Relaxed surfaces of KAlO2 (R-3m)

Miller indices refer to the conventional cell with roughly a = 3.0 Å, c = 17.9 Å. A slab's termination, or an adsorbate's site, needn't be the most stable one. Unless it was free, the lattice is the bulk crystal's, which may come from another functional.

A (11-23) slab (16 Al, 16 K and 32 O atoms), relaxed in r2SCAN with the first 22 atoms held:
64
Lattice="7.4732 0 0 1.7155 8.3736 0 0 0 26.9565" pbc="T T F"
O 6.008 3.103 11.819
O 3.129 7.29 11.819
Al 7.755 2.249 12.054
Al 4.876 6.436 12.054
O 2.029 1.395 12.288
O 6.624 5.582 12.288
K 4.594 1.104 12.766
K 1.716 5.29 12.766
O 7.16 0.812 13.244
O 4.281 4.999 13.244
Al 6.028 4.145 13.478
Al 3.149 8.332 13.478
O 7.775 3.291 13.713
O 4.896 7.478 13.713
K 2.867 2.999 14.191
K 7.461 7.186 14.191
O 5.432 2.707 14.668
O 2.553 6.894 14.668
Al 7.179 1.853 14.903
Al 4.301 6.04 14.903
O 1.453 0.999 15.137
O 6.048 5.186 15.137
K 1.596 3.286 6.35
K 3.174 6.977 6.682
O 8.402 5.572 6.914
O 5.405 5.951 7.638
Al 7.004 5.206 7.859
O 7.044 3.405 8.296
K 4.841 1.89 8.494
O 2.428 2.716 8.688
O 3.76 7.685 9.052
K 2.33 5.482 9.234
Al 5.235 6.647 9.318
Al 0.837 2.71 9.35
O 7.08 5.881 9.536
O 0.438 1.26 10.315
O 4.811 5.322 10.483
Al 1.951 0.168 10.654
O 0.774 3.744 10.842
Al 6.577 4.619 10.805
O 5.474 7.876 10.82
K 8.078 7.725 10.922
K 3.49 3.296 11.06
K 3.971 0.807 15.896
K 1.099 4.752 16.035
O 6.688 0.359 16.114
O 3.703 4.6 16.136
Al 2.6 7.857 16.151
Al 5.51 3.934 16.303
O 4.366 7.155 16.473
O 7.023 2.843 16.641
O 2.097 6.596 17.421
Al 6.624 1.392 17.606
Al 3.942 5.829 17.639
K 6.847 6.994 17.722
O 5.417 4.792 17.904
O 5.034 1.387 18.269
K 2.621 2.212 18.463
O 0.417 0.697 18.66
Al 2.173 7.27 19.097
O 3.772 6.526 19.319
O 8.249 6.904 20.042
K 6.003 5.5 20.274
K 5.866 0.817 20.606

A (11-26) slab (8 Al, 8 K and 16 O atoms), relaxed in r2SCAN:
32
Lattice="5.0811 0 0 1.6937 6.6615 0 0 0 25.6451" pbc="T T F"
K 4.264 3.945 7.015
O 3.382 6.107 7.949
O 3.878 1.674 8.062
Al 3.21 0.151 8.514
K 1.606 2.816 8.861
O 5.972 5.434 9.034
Al 2.612 5.921 9.603
O 2.47 0.342 10.163
O 3.416 4.537 10.432
K 4.263 2.227 10.624
Al 5.085 5.467 10.936
O 1.7 6.337 11.248
O 5.942 3.961 11.714
K 1.675 1.546 12.185
Al 2.55 4.801 12.171
O 4.225 5.696 12.625
O 3.397 3.307 13.02
K 4.253 0.796 13.46
Al 5.072 4.202 13.474
O 1.68 5.042 13.931
O 0.841 2.667 14.397
Al 2.537 3.537 14.709
K 1.665 0.115 15.021
O 4.205 4.467 15.213
O 3.458 2 15.482
Al 5.009 3.083 16.042
O 1.65 3.57 16.611
K 6.016 6.188 16.784
Al 2.717 2.191 17.131
O 2.05 0.668 17.583
O 4.239 2.896 17.696
K 3.358 5.058 18.63

A (10-14) slab (7 Al, 7 K and 14 O atoms), relaxed in r2SCAN:
28
Lattice="2.9336 0 0 0 6.8734 0 0 0 29.3272" pbc="T T F"
K 1.467 3.02 7.473
O 0 5.358 7.8
Al 1.467 6.486 8.233
O 0 0.935 8.264
K 0 4.254 10.142
O 1.467 6.534 10.063
Al 0 0.97 10.274
O 1.467 2.195 10.48
O 0 0.925 12.212
K 1.467 5.596 12.428
Al 1.467 2.189 12.469
O 0 3.456 12.701
O 1.467 2.167 14.416
K 0 0 14.664
Al 0 3.437 14.664
O 1.467 4.707 14.911
O 0 3.418 16.626
K 1.467 1.278 16.899
Al 1.467 4.684 16.858
O 0 5.948 17.116
O 1.467 4.678 18.848
Al 0 5.904 19.053
K 0 2.619 19.185
O 1.467 0.339 19.264
Al 1.467 0.388 21.094
O 0 5.939 21.064
O 0 1.515 21.527
K 1.467 3.853 21.854

A (10-17) slab (14 Al, 14 K and 28 O atoms), relaxed in r2SCAN:
56
Lattice="5.8671 0 0 -1.4668 8.4208 0 0 0 28.1907" pbc="T T F"
K 4.408 7.674 7.269
O -0.006 6.302 8.625
O 2.94 6.307 8.622
O 0.002 3.839 8.823
O 2.931 3.845 8.831
Al 1.467 5.088 8.928
Al 4.401 5.029 8.971
K 1.486 1.629 9.245
K 4.377 1.616 9.233
O 4.4 8.189 10.331
O 1.467 8.195 10.383
Al 0.006 6.946 10.506
Al 2.928 6.946 10.505
O 1.467 5.626 10.678
O 4.401 5.615 10.694
K 0.004 3.473 11.386
K 2.93 3.477 11.395
O 1.465 1.552 12.175
O 4.403 1.553 12.174
Al 0 0.282 12.277
Al 2.934 0.282 12.272
O -0.008 7.415 12.373
O 2.942 7.416 12.373
K 1.466 5.355 13.202
K 4.401 5.352 13.209
O 0.001 3.333 14.011
O 2.933 3.333 14.015
Al 1.466 2.049 14.096
Al 4.401 2.049 14.095
O -0.001 0.766 14.179
O 2.934 0.765 14.176
K 0 7.167 14.981
K 2.934 7.164 14.988
O 1.458 5.104 15.817
O 4.409 5.104 15.818
Al 0 3.817 15.913
Al 2.933 3.816 15.918
O 1.465 2.545 16.017
O 4.403 2.547 16.016
K -0.004 0.625 16.805
K 2.937 0.621 16.795
O 0 6.904 17.497
O 2.933 6.894 17.513
Al 1.472 5.573 17.685
Al 4.395 5.573 17.684
O 2.934 4.324 17.808
O 0 4.33 17.86
K 4.382 2.469 18.945
K 1.49 2.483 18.958
Al 0 7.49 19.219
Al 2.933 7.431 19.263
O -0.002 0.26 19.368
O 2.936 0.254 19.36
O 1.46 6.212 19.568
O 4.406 6.217 19.566
K -0.007 4.845 20.922

A (0001) slab (6 Al, 6 K and 12 O atoms), relaxed in r2SCAN:
24
Lattice="2.9336 0 0 0 5.0811 0 0 0 33.5022" pbc="T T F"
K 0 0.026 8.041
O 0 1.685 9.806
O 1.467 4.242 9.79
Al 0 3.366 10.744
Al 1.467 0.864 10.789
O 1.467 2.546 11.756
O 0 5.078 11.759
K 0 1.695 13.765
K 1.467 4.233 13.754
O 1.467 0.847 15.767
O 0 3.387 15.767
Al 0 0 16.751
Al 1.467 2.541 16.751
O 0 1.694 17.735
O 1.467 4.234 17.735
K 1.467 0.848 19.749
K 0 3.386 19.737
O 0 0.003 21.743
O 1.467 2.535 21.746
Al 1.467 4.217 22.713
Al 0 1.715 22.758
O 1.467 0.839 23.713
O 0 3.396 23.696
K 0 5.055 25.461
